Relaxed crystal structures

Y2Rh2Ga (Immm), relaxed in r2SCAN:
{"group": "Immm", "cell": {"a": 4.129, "b": 5.803, "c": 8.323}, "sites": [["Y", "4i", 0, 0, 0.2993], ["Rh", "4g", 0, 0.2577, 0], ["Ga", "2b", 0, 0.5, 0.5]]}

La2Co2Ga (Immm), relaxed in r2SCAN:
{"group": "Immm", "cell": {"a": 4.319, "b": 5.069, "c": 9.674}, "sites": [["La", "4i", 0, 0, 0.3128], ["Co", "4g", 0, 0.2649, 0], ["Ga", "2b", 0, 0.5, 0.5]]}

Y2Ir2Ga (Immm), relaxed in PBEsol:
{"group": "Immm", "cell": {"a": 4.104, "b": 5.732, "c": 8.348}, "sites": [["Y", "4i", 0, 0, 0.2992], ["Ir", "4g", 0, 0.2642, 0], ["Ga", "2b", 0, 0.5, 0.5]]}

Y2AlSi2 (Immm), relaxed in PBEsol:
{"group": "Immm", "cell": {"a": 4.05, "b": 5.66, "c": 8.655}, "sites": [["Y", "4i", 0, 0, 0.2903], ["Si", "4g", 0, 0.289, 0], ["Al", "2b", 0, 0.5, 0.5]]}

Lu2Ni2Al (Immm), relaxed in PBEsol:
{"group": "Immm", "cell": {"a": 4.075, "b": 5.237, "c": 8.032}, "sites": [["Lu", "4i", 0, 0, 0.2978], ["Ni", "4g", 0, 0.2677, 0], ["Al", "2b", 0, 0.5, 0.5]]}

Lu2Ni2Ga (Immm), relaxed in PBEsol:
{"group": "Immm", "cell": {"a": 4.075, "b": 5.196, "c": 7.974}, "sites": [["Lu", "4i", 0, 0, 0.2987], ["Ni", "4g", 0, 0.268, 0], ["Ga", "2b", 0, 0.5, 0.5]]}

Y2Rh2Al (Immm), relaxed in r2SCAN:
{"group": "Immm", "cell": {"a": 4.086, "b": 5.828, "c": 8.435}, "sites": [["Y", "4i", 0, 0, 0.3008], ["Rh", "4g", 0, 0.2548, 0], ["Al", "2b", 0, 0.5, 0.5]]}
